Relaxed structures: Fm-3m Cu(100) on Pm-3m TbMg(100)

9 cells of Cu(100) on 4 of TbMg(100), with [01-1] along [010]; the film is strained by +0.1% and +0.1% in the plane and +0.0% along its normal. The learned potential PET-MAD placed the film on the substrate, for up to three pairs of terminations. DFT then relaxed up to 6 Å on each side of the interface, with the rest of the substrate held and the rest of the film rigid, and the same atoms of each slab alone.

The strained slab of Fm-3m Cu(100) alone (Cu63), relaxed in r2SCAN+rVV10:
63
Lattice="7.577 0 0 0 7.577 0 0 0 24" pbc="T T F"
Cu 1.181 0.023 6.699
Cu 3.706 0.024 6.699
Cu 6.232 0.023 6.699
Cu 1.182 2.549 6.699
Cu 3.708 2.549 6.699
Cu 6.233 2.549 6.699
Cu 1.181 5.074 6.699
Cu 3.707 5.075 6.699
Cu 6.233 5.074 6.7
Cu 2.444 1.286 8.425
Cu 4.97 1.286 8.425
Cu 7.495 1.286 8.425
Cu 2.444 3.812 8.425
Cu 4.97 3.812 8.425
Cu 7.496 3.812 8.425
Cu 2.444 6.338 8.425
Cu 4.97 6.338 8.425
Cu 7.495 6.337 8.425
Cu 1.181 0.023 10.206
Cu 3.707 0.024 10.206
Cu 6.233 0.023 10.206
Cu 1.181 2.549 10.206
Cu 3.707 2.549 10.206
Cu 6.233 2.549 10.206
Cu 1.181 5.075 10.206
Cu 3.707 5.075 10.206
Cu 6.233 5.075 10.206
Cu 2.444 1.286 12.001
Cu 4.97 1.286 12.001
Cu 7.495 1.286 12.001
Cu 2.444 3.812 12.001
Cu 4.97 3.812 12.001
Cu 7.495 3.812 12.001
Cu 2.444 6.338 12.001
Cu 4.97 6.338 12.001
Cu 7.495 6.338 12.001
Cu 1.182 0.024 13.753
Cu 3.708 0.024 13.753
Cu 6.233 0.024 13.753
Cu 1.182 2.55 13.753
Cu 3.708 2.55 13.753
Cu 6.233 2.55 13.753
Cu 1.182 5.076 13.753
Cu 3.708 5.076 13.753
Cu 6.233 5.076 13.753
Cu 2.443 1.285 15.529
Cu 4.969 1.285 15.529
Cu 7.495 1.285 15.529
Cu 2.443 3.811 15.529
Cu 4.969 3.811 15.529
Cu 7.495 3.811 15.529
Cu 2.443 6.336 15.529
Cu 4.969 6.336 15.529
Cu 7.495 6.336 15.529
Cu 1.181 0.022 17.246
Cu 3.707 0.022 17.246
Cu 6.233 0.022 17.246
Cu 1.181 2.548 17.246
Cu 3.707 2.548 17.246
Cu 6.233 2.548 17.246
Cu 1.181 5.074 17.246
Cu 3.707 5.074 17.246
Cu 6.233 5.074 17.246

The interface (Cu63Mg16Tb16), relaxed in r2SCAN+rVV10:
95
Lattice="7.577 0 0 0 7.577 0 0 0 38.4" pbc="T T F"
Tb 3.786 0.002 6.529
Tb 7.574 0.002 6.529
Tb 3.786 3.79 6.529
Tb 7.574 3.79 6.529
Mg 1.894 1.897 8.368
Mg 5.682 1.897 8.368
Mg 1.894 5.685 8.368
Mg 5.682 5.685 8.368
Tb 3.785 0.003 10.271
Tb 7.573 0.003 10.271
Tb 3.785 3.791 10.271
Tb 7.573 3.791 10.271
Mg 1.894 1.894 12.172
Mg 5.683 1.894 12.172
Mg 1.894 5.683 12.172
Mg 5.683 5.683 12.172
Tb 0 0 14.066
Tb 3.788 0 14.066
Tb 0 3.788 14.066
Tb 3.788 3.788 14.066
Mg 1.703 1.704 16.052
Mg 5.873 1.704 16.052
Mg 1.702 5.872 16.052
Mg 5.874 5.872 16.052
Tb 3.788 3.788 17.241
Tb 7.576 3.788 17.855
Tb 3.788 7.576 17.85
Tb 7.576 7.576 18.614
Mg 2.298 2.297 19.474
Mg 5.277 2.296 19.474
Mg 2.298 5.278 19.474
Mg 5.277 5.278 19.474
Cu 3.786 3.786 21.228
Cu 1.203 1.205 21.413
Cu 3.785 1.205 21.351
Cu 6.367 1.202 21.414
Cu 1.205 3.787 21.35
Cu 6.367 3.785 21.351
Cu 1.204 6.369 21.415
Cu 3.787 6.367 21.353
Cu 6.369 6.367 21.416
Cu 2.534 2.535 23.094
Cu 5.037 2.534 23.095
Cu 2.535 5.037 23.095
Cu 5.037 5.036 23.095
Cu 7.574 2.521 23.158
Cu 7.575 5.05 23.158
Cu 2.521 7.575 23.158
Cu 5.051 7.574 23.158
Cu 7.575 7.574 23.237
Cu 1.276 1.276 24.925
Cu 3.786 1.268 24.907
Cu 6.296 1.276 24.925
Cu 1.268 3.786 24.907
Cu 3.786 3.786 24.908
Cu 6.303 3.785 24.907
Cu 1.276 6.296 24.925
Cu 3.786 6.303 24.907
Cu 6.296 6.296 24.925
Cu 2.523 2.523 26.694
Cu 5.049 2.523 26.694
Cu 7.574 2.523 26.694
Cu 2.523 5.048 26.694
Cu 5.049 5.048 26.694
Cu 7.574 5.048 26.694
Cu 2.523 7.574 26.694
Cu 5.049 7.574 26.694
Cu 7.574 7.574 26.694
Cu 1.261 1.261 28.446
Cu 3.787 1.261 28.446
Cu 6.312 1.261 28.446
Cu 1.261 3.787 28.446
Cu 3.787 3.787 28.446
Cu 6.312 3.787 28.446
Cu 1.261 6.312 28.446
Cu 3.787 6.312 28.446
Cu 6.312 6.312 28.446
Cu 2.522 2.521 30.223
Cu 5.048 2.521 30.223
Cu 7.574 2.521 30.223
Cu 2.522 5.047 30.223
Cu 5.048 5.047 30.223
Cu 7.574 5.047 30.223
Cu 2.522 7.573 30.223
Cu 5.048 7.573 30.223
Cu 7.574 7.573 30.223
Cu 1.26 1.259 31.939
Cu 3.786 1.259 31.939
Cu 6.312 1.259 31.939
Cu 1.26 3.784 31.939
Cu 3.786 3.784 31.939
Cu 6.312 3.784 31.939
Cu 1.26 6.31 31.939
Cu 3.786 6.31 31.939
Cu 6.312 6.31 31.939
